Relaxed structures from a DFT study of one Ag atom on free-standing monolayer 1H-MoSe2 with a vacancy of one Mo and all its six Se neighbours

They can include metastable forms and reference structures, such as a clean host or a free molecule. Learned potentials proposed many of the starting structures, and made any amorphous part.

A slab (Mo26Se48), relaxed in r2SCAN+rVV10:
74
Lattice="14.8664 8.5831 0 -14.8664 8.5831 0 0 0 17" pbc="T T F"
Se -1.617 4.728 6.808
Se 1.573 4.743 6.803
Se 8.173 4.723 6.842
Se -9.985 7.583 6.805
Se 9.947 7.556 6.795
Se -0.023 7.678 6.847
Se 6.631 13.317 6.848
Se -3.35 13.425 6.799
Se 3.272 13.415 6.814
Se 2.954 1.712 6.916
Se -4.895 4.675 6.862
Se 4.854 4.689 6.856
Se -6.628 7.6 6.852
Se -3.304 7.633 6.853
Se 3.266 7.638 6.853
Se 6.595 7.604 6.855
Se 11.918 10.257 6.933
Se -8.386 10.45 6.856
Se 8.354 10.447 6.855
Se -4.991 10.499 6.854
Se 4.954 10.498 6.852
Se -1.647 10.601 6.856
Se 1.598 10.597 6.862
Se -0.031 13.783 6.934
Mo 4.789 2.771 8.5
Mo -1.363 2.962 8.5
Mo 1.351 2.971 8.5
Mo -6.578 5.675 8.5
Mo -3.268 5.694 8.5
Mo -0.022 5.737 8.5
Mo 3.234 5.7 8.5
Mo 6.53 5.674 8.5
Mo 9.84 5.685 8.5
Mo 11.601 8.174 8.5
Mo -11.633 8.279 8.5
Mo -8.321 8.542 8.5
Mo 8.294 8.542 8.5
Mo -4.976 8.575 8.5
Mo -1.664 8.647 8.5
Mo 1.622 8.642 8.5
Mo 4.937 8.581 8.5
Mo 10.045 11.333 8.5
Mo -6.694 11.408 8.5
Mo 6.653 11.41 8.5
Mo -3.328 11.497 8.5
Mo 3.29 11.493 8.5
Mo -0.031 11.626 8.5
Mo 4.949 14.288 8.5
Mo 1.867 14.529 8.5
Mo -1.99 14.564 8.5
Se 2.953 1.712 10.083
Se -4.895 4.675 10.138
Se 4.854 4.689 10.143
Se -6.628 7.6 10.148
Se -3.304 7.633 10.147
Se 3.266 7.638 10.147
Se 6.595 7.603 10.145
Se 11.918 10.257 10.067
Se -8.386 10.45 10.143
Se 8.354 10.447 10.146
Se -4.991 10.499 10.145
Se 4.954 10.498 10.148
Se -1.647 10.601 10.143
Se 1.598 10.597 10.138
Se -0.031 13.783 10.066
Se -1.616 4.728 10.192
Se 1.573 4.743 10.197
Se 8.173 4.723 10.158
Se -9.985 7.584 10.195
Se 9.947 7.556 10.205
Se -0.023 7.679 10.152
Se 6.631 13.317 10.152
Se -3.35 13.425 10.201
Se 3.272 13.414 10.186

A slab (Mo26Se48), relaxed in r2SCAN+rVV10:
74
Lattice="14.8664 8.5831 0 -14.8664 8.5831 0 0 0 17" pbc="T T F"
Se -8.218 4.746 6.845
Se 8.204 4.748 6.846
Se -1.577 4.754 6.798
Se 1.558 4.756 6.794
Se -9.977 7.602 6.806
Se 9.969 7.607 6.812
Se -0.009 7.709 6.841
Se -4.983 10.505 6.85
Se -3.319 13.422 6.803
Se 3.309 13.415 6.801
Se -2.928 1.701 6.933
Se 2.91 1.699 6.933
Se -4.875 4.691 6.855
Se 4.857 4.691 6.854
Se -6.617 7.611 6.851
Se -3.291 7.638 6.853
Se 3.275 7.635 6.854
Se 6.602 7.609 6.851
Se -8.383 10.467 6.861
Se 4.969 10.501 6.852
Se 8.366 10.467 6.86
Se -1.636 10.602 6.854
Se 1.622 10.6 6.855
Se -0.007 13.735 6.914
Mo -4.796 2.78 8.499
Mo 4.78 2.783 8.499
Mo -1.272 3.007 8.499
Mo 1.266 3.015 8.5
Mo -9.9 5.716 8.498
Mo -6.559 5.684 8.498
Mo -3.258 5.699 8.499
Mo 3.238 5.695 8.5
Mo 6.543 5.682 8.498
Mo 9.887 5.719 8.498
Mo -0.009 5.785 8.499
Mo -11.633 8.265 8.499
Mo 11.635 8.267 8.499
Mo -8.314 8.549 8.498
Mo -4.964 8.588 8.498
Mo 4.95 8.582 8.499
Mo 8.296 8.553 8.499
Mo -1.652 8.659 8.498
Mo 1.636 8.657 8.499
Mo -6.675 11.424 8.498
Mo 6.661 11.423 8.498
Mo -3.321 11.5 8.497
Mo 3.307 11.498 8.498
Mo -0.007 11.616 8.498
Mo -1.892 14.501 8.498
Mo 1.885 14.493 8.498
Se -2.928 1.701 10.065
Se 2.911 1.699 10.067
Se -4.875 4.692 10.142
Se 4.858 4.691 10.145
Se -6.616 7.611 10.145
Se -3.291 7.639 10.144
Se 3.275 7.636 10.144
Se 6.602 7.609 10.146
Se -8.382 10.467 10.136
Se -4.983 10.505 10.146
Se 4.969 10.501 10.145
Se 8.365 10.467 10.137
Se -1.636 10.603 10.141
Se 1.621 10.601 10.141
Se -0.007 13.735 10.081
Se -8.218 4.746 10.151
Se 8.205 4.748 10.15
Se -1.578 4.755 10.2
Se 1.558 4.757 10.206
Se -9.976 7.602 10.19
Se 9.968 7.607 10.185
Se -0.009 7.71 10.157
Se -3.319 13.421 10.192
Se 3.309 13.415 10.195

A slab (Mo26Se48), relaxed in r2SCAN+rVV10:
74
Lattice="14.8664 8.5831 0 -14.8664 8.5831 0 0 0 17" pbc="T T F"
Se 1.587 4.742 6.808
Se 8.207 4.746 6.848
Se -1.603 4.753 6.801
Se -9.977 7.568 6.795
Se 9.965 7.599 6.813
Se -0.006 7.691 6.848
Se 6.663 13.317 6.842
Se -3.307 13.422 6.807
Se 3.322 13.435 6.802
Se 2.917 1.685 6.932
Se -4.883 4.702 6.856
Se 4.865 4.686 6.864
Se -6.626 7.614 6.855
Se -3.295 7.649 6.855
Se 3.277 7.645 6.854
Se 6.601 7.612 6.852
Se 11.883 10.291 6.928
Se -8.383 10.458 6.854
Se -4.985 10.508 6.854
Se 4.963 10.51 6.854
Se 8.357 10.463 6.859
Se -1.629 10.609 6.86
Se 1.616 10.613 6.859
Se 0.012 13.786 6.92
Mo -4.817 2.787 8.501
Mo -1.375 2.987 8.501
Mo 1.335 2.975 8.501
Mo -9.87 5.697 8.5
Mo -6.56 5.685 8.5
Mo -3.264 5.709 8.501
Mo -0.01 5.748 8.501
Mo 3.238 5.707 8.501
Mo 6.549 5.688 8.501
Mo 9.891 5.714 8.501
Mo -11.633 8.187 8.5
Mo 11.625 8.272 8.5
Mo -8.324 8.554 8.5
Mo -4.969 8.591 8.501
Mo 4.95 8.587 8.501
Mo 8.294 8.552 8.501
Mo -1.65 8.655 8.501
Mo 1.636 8.658 8.501
Mo -10.074 11.342 8.501
Mo -6.683 11.422 8.501
Mo 6.664 11.42 8.5
Mo -3.319 11.502 8.501
Mo 3.301 11.507 8.5
Mo -0.004 11.64 8.5
Mo -1.889 14.516 8.5
Mo 1.95 14.57 8.5
Se 2.917 1.685 10.068
Se -4.884 4.702 10.145
Se 4.866 4.686 10.137
Se -6.626 7.614 10.146
Se -3.296 7.649 10.146
Se 3.277 7.646 10.147
Se 6.601 7.612 10.15
Se 11.884 10.29 10.072
Se -8.383 10.457 10.147
Se -4.985 10.508 10.148
Se 4.963 10.51 10.147
Se 8.357 10.463 10.142
Se -1.629 10.609 10.141
Se 1.616 10.614 10.142
Se 0.012 13.786 10.081
Se -8.203 4.735 10.158
Se 1.587 4.742 10.193
Se 8.207 4.746 10.153
Se -1.604 4.753 10.2
Se -9.978 7.568 10.205
Se 9.966 7.599 10.188
Se -0.007 7.691 10.153
Se -3.307 13.422 10.193
Se 3.322 13.436 10.198

A slab (AgMo26Se48, net moment 3 μB), relaxed in r2SCAN+rVV10:
75
Lattice="14.8664 8.5831 0 -14.8664 8.5831 0 0 0 17" pbc="T T F"
Se -1.575 4.703 6.828
Se 1.574 4.702 6.827
Se 10.026 7.628 6.849
Se 0 7.673 6.839
Se -6.623 13.337 6.847
Se 6.622 13.338 6.847
Se -3.235 13.447 6.85
Se -2.899 1.708 6.877
Se 2.901 1.713 6.876
Se -4.874 4.684 6.857
Se 4.874 4.685 6.857
Se -10.031 7.631 6.851
Se -6.619 7.604 6.857
Se -3.285 7.629 6.854
Se 3.283 7.63 6.854
Se 6.617 7.604 6.857
Se -8.378 10.464 6.858
Se -4.974 10.507 6.856
Se 4.973 10.508 6.856
Se 8.377 10.464 6.859
Se -1.63 10.58 6.854
Se 1.628 10.581 6.854
Se 3.233 13.448 6.85
Se -0.002 13.697 6.865
Mo -4.768 2.763 8.501
Mo 4.768 2.764 8.5
Mo -1.242 2.886 8.5
Mo 1.24 2.885 8.499
Mo -6.573 5.671 8.5
Mo -3.262 5.692 8.501
Mo 3.261 5.693 8.5
Mo 6.572 5.671 8.5
Mo 0 5.753 8.5
Mo -11.778 8.356 8.499
Mo 11.77 8.352 8.5
Mo -8.312 8.558 8.5
Mo -4.958 8.582 8.5
Mo -1.635 8.635 8.5
Mo 1.634 8.636 8.5
Mo 4.956 8.582 8.5
Mo 8.31 8.558 8.5
Mo -6.67 11.433 8.5
Mo 6.668 11.434 8.5
Mo -3.298 11.492 8.5
Mo 3.297 11.493 8.5
Mo -0.001 11.603 8.5
Mo -4.936 14.306 8.5
Mo 4.934 14.307 8.5
Mo -1.715 14.578 8.5
Mo 1.71 14.578 8.499
Ag -0.002 17.14 8.499
Se -2.9 1.708 10.123
Se 2.901 1.712 10.124
Se -4.875 4.684 10.144
Se 4.874 4.685 10.144
Se -10.032 7.631 10.149
Se -6.619 7.604 10.144
Se -3.285 7.63 10.146
Se 3.283 7.63 10.146
Se 6.616 7.604 10.144
Se -8.378 10.464 10.142
Se -4.974 10.508 10.144
Se 4.972 10.508 10.144
Se 8.376 10.464 10.142
Se -1.629 10.58 10.146
Se 1.628 10.581 10.146
Se -3.235 13.447 10.15
Se 3.233 13.448 10.149
Se -0.002 13.697 10.134
Se -1.575 4.703 10.173
Se 1.574 4.702 10.173
Se 10.026 7.628 10.151
Se 0 7.673 10.161
Se -6.623 13.337 10.153
Se 6.621 13.338 10.153

A slab (AgMo26Se48, net moment 3 μB), relaxed in r2SCAN+rVV10:
75
Lattice="14.8664 8.5831 0 -14.8664 8.5831 0 0 0 17" pbc="T T F"
Se -8.262 4.77 6.85
Se 8.26 4.77 6.85
Se -0.001 7.627 6.85
Se -2.982 1.721 6.867
Se 2.98 1.721 6.867
Se -4.903 4.701 6.858
Se -1.606 4.654 6.851
Se 1.603 4.653 6.852
Se 4.901 4.701 6.859
Se -10.035 7.646 6.851
Se -6.623 7.617 6.854
Se -3.287 7.623 6.854
Se 3.285 7.623 6.854
Se 6.621 7.618 6.854
Se 10.034 7.646 6.852
Se -8.345 10.478 6.858
Se -4.96 10.509 6.854
Se 4.957 10.509 6.854
Se 8.343 10.478 6.859
Se -1.621 10.571 6.858
Se 1.619 10.571 6.859
Se -3.229 13.45 6.851
Se 3.226 13.451 6.852
Se -0.001 13.725 6.867
Ag -0.002 0.002 8.5
Mo -4.812 2.778 8.5
Mo -1.368 2.777 8.5
Mo 1.365 2.775 8.5
Mo 4.81 2.777 8.5
Mo -9.946 5.742 8.5
Mo -6.588 5.691 8.5
Mo -3.27 5.684 8.5
Mo -0.001 5.683 8.5
Mo 3.267 5.684 8.5
Mo 6.586 5.691 8.5
Mo 9.944 5.742 8.5
Mo -11.779 8.379 8.5
Mo 11.78 8.379 8.5
Mo -8.311 8.572 8.5
Mo -4.957 8.583 8.5
Mo -1.636 8.617 8.5
Mo 1.634 8.616 8.5
Mo 4.955 8.583 8.5
Mo 8.309 8.572 8.5
Mo -6.646 11.443 8.5
Mo 6.643 11.443 8.5
Mo -3.289 11.494 8.5
Mo 3.287 11.494 8.5
Mo -0.001 11.612 8.5
Mo -1.722 14.594 8.5
Mo 1.719 14.596 8.5
Se -2.982 1.721 10.133
Se 2.98 1.721 10.133
Se -4.903 4.701 10.142
Se -1.606 4.654 10.149
Se 1.603 4.653 10.148
Se 4.901 4.701 10.141
Se -10.035 7.646 10.149
Se -6.623 7.617 10.146
Se -3.287 7.623 10.146
Se 3.285 7.623 10.146
Se 6.621 7.618 10.146
Se 10.034 7.646 10.148
Se -8.345 10.478 10.142
Se -4.96 10.509 10.146
Se 4.958 10.509 10.147
Se 8.343 10.478 10.141
Se -1.621 10.571 10.142
Se 1.619 10.571 10.141
Se -3.229 13.45 10.149
Se 3.226 13.451 10.149
Se -0.001 13.724 10.133
Se -8.262 4.77 10.15
Se 8.26 4.77 10.15
Se -0.001 7.627 10.15

A slab (Mo26Se48, net moment 2 μB), relaxed in r2SCAN+rVV10:
74
Lattice="14.8664 8.5831 0 -14.8664 8.5831 0 0 0 17" pbc="T T F"
Se -1.646 4.733 6.806
Se 1.554 4.718 6.815
Se 8.188 4.748 6.848
Se -10.022 7.601 6.815
Se 9.936 7.604 6.815
Se -0.043 7.664 6.847
Se 6.598 13.328 6.847
Se -3.332 13.417 6.815
Se 3.258 13.405 6.806
Se 2.92 1.706 6.943
Se -4.935 4.703 6.854
Se 4.85 4.697 6.858
Se -6.656 7.612 6.851
Se -3.333 7.635 6.851
Se 3.246 7.627 6.851
Se 6.573 7.609 6.85
Se 11.845 10.299 6.921
Se -8.392 10.466 6.858
Se -5.009 10.502 6.85
Se 4.928 10.493 6.851
Se 8.312 10.467 6.862
Se -1.663 10.579 6.862
Se 1.587 10.572 6.855
Se -0.043 13.723 6.921
Mo 4.781 2.781 8.5
Mo 1.285 2.947 8.5
Mo -1.4 2.963 8.5
Mo -6.611 5.687 8.5
Mo -3.312 5.703 8.5
Mo -0.047 5.729 8.5
Mo 3.22 5.694 8.5
Mo 6.527 5.687 8.5
Mo 9.867 5.717 8.5
Mo -11.69 8.254 8.5
Mo 11.597 8.294 8.5
Mo -8.343 8.556 8.5
Mo -5 8.584 8.5
Mo -1.687 8.63 8.5
Mo 1.602 8.629 8.5
Mo 4.916 8.576 8.5
Mo 8.259 8.552 8.5
Mo -6.696 11.423 8.5
Mo 6.612 11.422 8.5
Mo 10.009 11.375 8.5
Mo -3.349 11.491 8.5
Mo 3.264 11.477 8.5
Mo -0.029 11.595 8.5
Mo 4.92 14.292 8.5
Mo -1.903 14.511 8.5
Mo 1.849 14.503 8.5
Se 2.919 1.706 10.057
Se -4.935 4.703 10.146
Se 4.85 4.697 10.142
Se -6.656 7.612 10.149
Se -3.333 7.635 10.149
Se 3.246 7.627 10.149
Se 11.845 10.299 10.079
Se -8.392 10.466 10.142
Se 4.928 10.493 10.15
Se 8.312 10.467 10.138
Se -1.663 10.579 10.139
Se 1.587 10.572 10.146
Se -0.043 13.723 10.079
Se -1.646 4.733 10.194
Se 1.554 4.718 10.185
Se 8.188 4.748 10.152
Se -10.022 7.601 10.185
Se 6.573 7.609 10.15
Se 9.936 7.604 10.185
Se -0.043 7.664 10.153
Se -5.009 10.502 10.15
Se 6.598 13.328 10.153
Se -3.331 13.417 10.185
Se 3.258 13.406 10.194
